Relaxed structures: Fm-3m Pt(111) on Cmcm CrB(111)

15 cells of Pt(111) on 6 of CrB(111), with [01-1] along [1-10]; the film is strained by +0.5% and −1.9% in the plane and +1.1% along its normal. The learned potential PET-MAD placed the film on the substrate, for up to three pairs of terminations. DFT then relaxed up to 6 Å on each side of the interface, with the rest of the substrate held and the rest of the film rigid, and the same atoms of each slab alone.

The interface (B72Cr72Pt90), relaxed in r2SCAN+rVV10:
234
Lattice="-2.0561 8.0559 0 -11.2826 -4.0279 0 0 0 38.4" pbc="T T F"
B -10.783 -0.693 7.223
B -6.679 -0.693 7.223
B -2.576 -0.693 7.223
B -11.811 3.335 7.223
B -7.707 3.335 7.223
B -3.604 3.335 7.223
Cr -8.772 -0.149 7.537
Cr -4.668 -0.149 7.537
Cr -0.565 -0.149 7.537
Cr -9.8 3.879 7.537
Cr -5.696 3.879 7.537
Cr -1.593 3.879 7.537
B -7.725 -1.98 7.691
B -8.754 2.048 7.691
B -4.65 2.048 7.691
B -0.546 2.048 7.691
B -5.678 6.075 7.691
B -1.574 6.076 7.691
Cr -9.784 -2.641 7.821
Cr -10.812 1.387 7.821
Cr -6.708 1.387 7.821
Cr -2.605 1.387 7.821
Cr -7.736 5.415 7.821
Cr -3.633 5.415 7.821
B -8.71 -1.337 9.182
B -4.607 -1.337 9.182
B -9.738 2.691 9.182
B -5.635 2.691 9.182
B -1.531 2.691 9.182
B -2.559 6.719 9.182
Cr -10.79 -0.704 9.378
Cr -6.686 -0.704 9.378
Cr -2.583 -0.704 9.378
Cr -11.818 3.324 9.378
Cr -7.714 3.324 9.378
Cr -3.611 3.324 9.378
Cr -8.727 0.855 9.701
Cr -4.623 0.855 9.701
Cr -0.52 0.855 9.701
Cr -9.755 4.883 9.701
Cr -5.651 4.883 9.701
Cr -1.548 4.883 9.701
B -9.759 -2.553 9.898
B -10.787 1.475 9.898
B -6.684 1.475 9.898
B -2.58 1.475 9.898
B -7.712 5.503 9.898
B -3.608 5.503 9.898
B -10.78 -1.84 11.154
B -6.676 -1.84 11.154
B -11.808 2.188 11.154
B -7.704 2.188 11.154
B -3.601 2.188 11.154
B -4.629 6.216 11.154
Cr -8.728 -1.232 11.312
Cr -4.625 -1.232 11.312
Cr -9.756 2.796 11.312
Cr -5.653 2.796 11.312
Cr -1.549 2.796 11.312
Cr -2.577 6.824 11.312
Cr -10.784 0.34 11.713
Cr -6.68 0.34 11.713
Cr -2.576 0.34 11.713
Cr -11.812 4.368 11.713
Cr -7.708 4.368 11.713
Cr -3.605 4.368 11.713
B -8.732 0.946 11.873
B -4.628 0.946 11.873
B -0.525 0.945 11.873
B -9.76 4.973 11.873
B -5.656 4.973 11.873
B -1.553 4.973 11.873
B -8.727 -2.361 13.124
B -9.756 1.667 13.124
B -5.652 1.667 13.124
B -1.548 1.667 13.124
B -6.68 5.695 13.124
B -2.576 5.695 13.124
Cr -10.779 -1.755 13.283
Cr -6.676 -1.755 13.283
Cr -11.807 2.273 13.283
Cr -7.704 2.273 13.283
Cr -3.6 2.273 13.283
Cr -4.628 6.301 13.283
Cr -8.734 -0.177 13.709
Cr -4.632 -0.176 13.69
Cr -0.524 -0.173 13.701
Cr -9.763 3.856 13.717
Cr -5.659 3.851 13.691
Cr -1.55 3.855 13.693
B -2.577 0.425 13.842
B -3.603 4.445 13.845
B -10.78 0.426 13.857
B -6.677 0.416 13.865
B -11.805 4.446 13.873
B -7.71 4.445 13.871
B -10.778 -2.881 15.106
B -11.804 1.149 15.101
B -7.704 1.14 15.098
B -3.606 1.14 15.082
B -8.735 5.168 15.12
B -4.631 5.166 15.07
Cr -8.729 -2.285 15.303
Cr -5.652 1.747 15.27
Cr -9.752 1.754 15.276
Cr -1.556 1.753 15.268
Cr -6.688 5.775 15.285
Cr -2.57 5.776 15.256
Cr -2.565 -0.702 15.633
Cr -10.775 -0.713 15.665
Cr -6.677 -0.714 15.729
Cr -11.794 3.328 15.744
Cr -7.688 3.314 15.714
Cr -3.595 3.318 15.658
B -4.625 -0.1 15.836
B -0.524 -0.08 15.832
B -5.66 3.938 15.832
B -1.553 3.942 15.836
B -8.733 -0.091 15.851
B -9.754 3.934 15.885
B -9.752 0.605 17.137
B -5.637 0.599 17.125
Cr -4.599 5.301 17.131
Cr -10.805 -2.762 17.202
B -1.53 0.607 17.153
Cr -3.563 1.246 17.153
Cr -11.762 1.254 17.188
Cr -7.69 1.263 17.184
B -10.775 4.635 17.24
B -6.642 4.645 17.178
B -2.536 4.657 17.165
Cr -8.679 5.263 17.213
Cr -2.584 6.794 17.529
Cr -8.78 -1.232 17.63
Cr -4.549 -1.237 17.621
Cr -9.694 2.749 17.622
Cr -5.58 2.791 17.575
Cr -1.61 2.774 17.593
B -10.843 -0.611 17.808
B -2.531 -0.642 17.783
B -3.64 3.535 17.826
B -6.702 -0.674 17.896
B -11.833 3.355 17.997
B -7.652 3.425 18.002
Pt -5.642 0.694 19.277
Pt -9.462 -3.08 19.498
Pt -3.567 2.498 19.577
Pt -1.634 4.43 19.583
Pt -2.982 -0.227 19.73
Pt -8.379 1.454 19.673
Pt -0.885 1.666 19.692
Pt -10.984 2.239 19.732
Pt -8.942 4.121 19.69
Pt -4.299 5.2 19.72
Pt -7.506 -1.209 19.792
Pt -10.24 -0.476 19.765
Pt -6.341 3.335 19.839
Pt -6.976 5.97 19.887
Pt -2.29 7.135 19.877
Pt -8.006 -2.786 22.011
Pt -10.669 -2.007 22.047
Pt -11.371 0.702 22.018
Pt -4.089 0.995 21.951
Pt -6.704 1.745 22.009
Pt -2.069 2.852 21.956
Pt -4.717 3.649 22.03
Pt -2.716 5.537 22.041
Pt -6.025 -0.877 22.091
Pt -8.695 -0.092 22.054
Pt -1.42 0.191 22.06
Pt -9.373 2.587 22.058
Pt -12.015 3.416 22.095
Pt -7.406 4.46 22.138
Pt -5.407 6.334 22.098
Pt -11.112 -3.507 24.341
Pt -9.123 -1.633 24.328
Pt -11.799 -0.829 24.31
Pt -4.456 -0.544 24.337
Pt -7.135 0.255 24.334
Pt -9.815 1.044 24.328
Pt -2.498 1.334 24.307
Pt -12.463 1.857 24.341
Pt -5.149 2.127 24.316
Pt -7.819 2.918 24.349
Pt -10.483 3.748 24.342
Pt -3.16 4.005 24.298
Pt -3.848 6.694 24.333
Pt -5.825 4.807 24.359
Pt -8.514 5.626 24.355
Pt -9.573 -3.16 26.604
Pt -7.591 -1.28 26.604
Pt -10.258 -0.474 26.604
Pt -2.941 -0.206 26.604
Pt -5.608 0.6 26.604
Pt -8.276 1.405 26.604
Pt -0.958 1.674 26.604
Pt -10.944 2.211 26.604
Pt -3.626 2.479 26.604
Pt -6.294 3.285 26.604
Pt -8.961 4.091 26.604
Pt -1.643 4.359 26.604
Pt -4.311 5.165 26.604
Pt -6.979 5.97 26.604
Pt -2.329 7.045 26.604
Pt -8.021 -2.807 28.877
Pt -10.689 -2.001 28.877
Pt -6.039 -0.927 28.877
Pt -8.707 -0.122 28.877
Pt -1.389 0.147 28.877
Pt -11.374 0.684 28.877
Pt -4.056 0.953 28.877
Pt -6.724 1.758 28.877
Pt -9.392 2.564 28.877
Pt -2.074 2.832 28.877
Pt -12.06 3.369 28.877
Pt -4.742 3.638 28.877
Pt -7.41 4.444 28.877
Pt -2.76 5.518 28.877
Pt -5.427 6.323 28.877
Pt -11.122 -3.523 31.19
Pt -9.14 -1.643 31.19
Pt -11.808 -0.837 31.19
Pt -4.49 -0.569 31.19
Pt -7.157 0.237 31.19
Pt -9.825 1.042 31.19
Pt -2.507 1.311 31.19
Pt -12.493 1.848 31.19
Pt -5.175 2.116 31.19
Pt -7.843 2.922 31.19
Pt -10.511 3.728 31.19
Pt -3.193 3.996 31.19
Pt -5.861 4.802 31.19
Pt -8.528 5.607 31.19
Pt -3.878 6.681 31.19

The strained slab of Fm-3m Pt(111) alone (Pt90), relaxed in r2SCAN+rVV10:
90
Lattice="-2.0561 8.0559 0 -11.2826 -4.0279 0 0 0 25.6" pbc="T T F"
Pt -9.496 -3.108 7.102
Pt -7.514 -1.228 7.102
Pt -10.182 -0.422 7.102
Pt -2.864 -0.154 7.102
Pt -5.532 0.652 7.102
Pt -8.199 1.458 7.103
Pt -0.882 1.726 7.102
Pt -10.867 2.263 7.102
Pt -3.549 2.532 7.102
Pt -6.217 3.337 7.103
Pt -8.885 4.143 7.102
Pt -1.567 4.411 7.102
Pt -4.235 5.217 7.102
Pt -6.902 6.023 7.102
Pt -2.252 7.097 7.102
Pt -7.951 -2.778 9.41
Pt -10.618 -1.973 9.41
Pt -5.968 -0.899 9.41
Pt -8.636 -0.093 9.41
Pt -1.318 0.175 9.41
Pt -11.303 0.712 9.41
Pt -3.986 0.981 9.41
Pt -6.653 1.787 9.41
Pt -9.321 2.593 9.41
Pt -2.003 2.86 9.41
Pt -11.989 3.398 9.41
Pt -4.671 3.666 9.41
Pt -7.339 4.472 9.41
Pt -2.688 5.546 9.41
Pt -5.356 6.351 9.41
Pt -11.059 -3.508 11.673
Pt -9.077 -1.628 11.673
Pt -11.745 -0.823 11.673
Pt -4.427 -0.555 11.673
Pt -7.094 0.251 11.673
Pt -9.762 1.057 11.673
Pt -2.444 1.325 11.673
Pt -12.43 1.863 11.673
Pt -5.112 2.131 11.673
Pt -7.78 2.937 11.673
Pt -10.448 3.743 11.673
Pt -3.13 4.011 11.673
Pt -5.797 4.816 11.673
Pt -8.465 5.622 11.673
Pt -3.815 6.696 11.673
Pt -9.534 -3.168 13.936
Pt -7.552 -1.288 13.936
Pt -10.22 -0.483 13.936
Pt -2.902 -0.214 13.936
Pt -5.57 0.592 13.936
Pt -8.238 1.397 13.936
Pt -0.92 1.666 13.936
Pt -10.905 2.203 13.936
Pt -3.587 2.471 13.936
Pt -6.255 3.277 13.936
Pt -8.923 4.082 13.936
Pt -1.605 4.351 13.936
Pt -4.273 5.157 13.936
Pt -6.941 5.962 13.936
Pt -2.29 7.036 13.936
Pt -7.983 -2.815 16.209
Pt -10.65 -2.01 16.209
Pt -6 -0.935 16.209
Pt -8.668 -0.13 16.209
Pt -1.35 0.139 16.209
Pt -11.336 0.676 16.209
Pt -4.018 0.944 16.209
Pt -6.686 1.75 16.209
Pt -9.353 2.555 16.209
Pt -2.036 2.824 16.209
Pt -12.021 3.361 16.209
Pt -4.703 3.63 16.209
Pt -7.371 4.435 16.209
Pt -2.721 5.509 16.209
Pt -5.389 6.315 16.209
Pt -11.084 -3.531 18.522
Pt -9.101 -1.651 18.522
Pt -11.769 -0.846 18.522
Pt -4.451 -0.577 18.522
Pt -7.119 0.229 18.522
Pt -9.787 1.034 18.522
Pt -2.469 1.303 18.522
Pt -12.454 1.84 18.522
Pt -5.137 2.108 18.522
Pt -7.804 2.914 18.522
Pt -10.472 3.72 18.522
Pt -3.154 3.988 18.522
Pt -5.822 4.794 18.522
Pt -8.49 5.599 18.522
Pt -3.84 6.673 18.522
